Relaxed crystal structures

Y2TlN (P63/mmc), relaxed in r2SCAN:
{"group": "P6_3/mmc", "cell": {"a": 3.546, "c": 15.604}, "sites": [["Y", "4f", "1/3", "2/3", 0.5849], ["Tl", "2c", "1/3", "2/3", 0.25], ["N", "2a", 0, 0, 0]]}

YCuSi (P63/mmc), relaxed in r2SCAN:
{"group": "P6_3/mmc", "cell": {"a": 4.098, "c": 7.679}, "sites": [["Y", "2a", 0, 0, 0], ["Cu", "2c", "1/3", "2/3", 0.25], ["Si", "2d", "1/3", "2/3", 0.75]]}

YCuSi (P63/mmc), relaxed in PBEsol:
{"group": "P6_3/mmc", "cell": {"a": 4.088, "c": 7.469}, "sites": [["Y", "2a", 0, 0, 0], ["Cu", "2c", "1/3", "2/3", 0.25], ["Si", "2d", "1/3", "2/3", 0.75]]}

Y2ScB4N (P63/mmc), relaxed in r2SCAN:
{"group": "P6_3/mmc", "cell": {"a": 3.272, "c": 20.592}, "sites": [["Y", "4f", "1/3", "2/3", 0.5692], ["Sc", "2d", "1/3", "2/3", 0.75], ["B", "4f", "1/3", "2/3", 0.1661], ["B", "4e", 0, 0, 0.1667], ["N", "2a", 0, 0, 0]]}

Y2TiB4N (P63/mmc), relaxed in r2SCAN:
{"group": "P6_3/mmc", "cell": {"a": 3.211, "c": 20.132}, "sites": [["Y", "4f", "1/3", "2/3", 0.5712], ["Ti", "2d", "1/3", "2/3", 0.75], ["B", "4f", "1/3", "2/3", 0.172], ["B", "4e", 0, 0, 0.1728], ["N", "2a", 0, 0, 0]]}

YBeB2 (P63/mmc), relaxed in r2SCAN:
{"group": "P6_3/mmc", "cell": {"a": 3.375, "c": 19.646}, "sites": [["Y", "4e", 0, 0, 0.15], ["B", "2c", "1/3", "2/3", 0.25], ["B", "2d", "1/3", "2/3", 0.75], ["B", "4f", "1/3", "2/3", 0.0642], ["Be", "4f", "1/3", "2/3", 0.5317]]}

Y2NbB4N (P63/mmc), relaxed in r2SCAN:
{"group": "P6_3/mmc", "cell": {"a": 3.217, "c": 20.368}, "sites": [["Y", "4f", "1/3", "2/3", 0.5704], ["Nb", "2d", "1/3", "2/3", 0.75], ["B", "4f", "1/3", "2/3", 0.1688], ["B", "4e", 0, 0, 0.1694], ["N", "2a", 0, 0, 0]]}

Y2ScB4N (R-3m), relaxed in r2SCAN:
{"group": "R-3m", "cell": {"a": 3.279, "c": 61.621}, "sites": [["Y", "3a", 0, 0, 0], ["Y", "3b", 0, 0, 0.5], ["Y", "6c", 0, 0, 0.3798], ["Sc", "6c", 0, 0, 0.4402], ["N", "6c", 0, 0, 0.3096], ["B", "6c", 0, 0, 0.079], ["B", "6c", 0, 0, 0.2541], ["B", "6c", 0, 0, 0.1351], ["B", "6c", 0, 0, 0.1982]]}

Y2ScB4N (R3m), relaxed in r2SCAN:
{"group": "R3m", "cell": {"a": 3.266, "c": 31.001}, "sites": [["N", "3a", 0, 0, 0], ["Sc", "3a", 0, 0, 0.3733], ["Y", "3a", 0, 0, 0.4939], ["Y", "3a", 0, 0, 0.6199], ["B", "3a", 0, 0, 0.0986], ["B", "3a", 0, 0, 0.7641], ["B", "3a", 0, 0, 0.223], ["B", "3a", 0, 0, 0.8894]]}
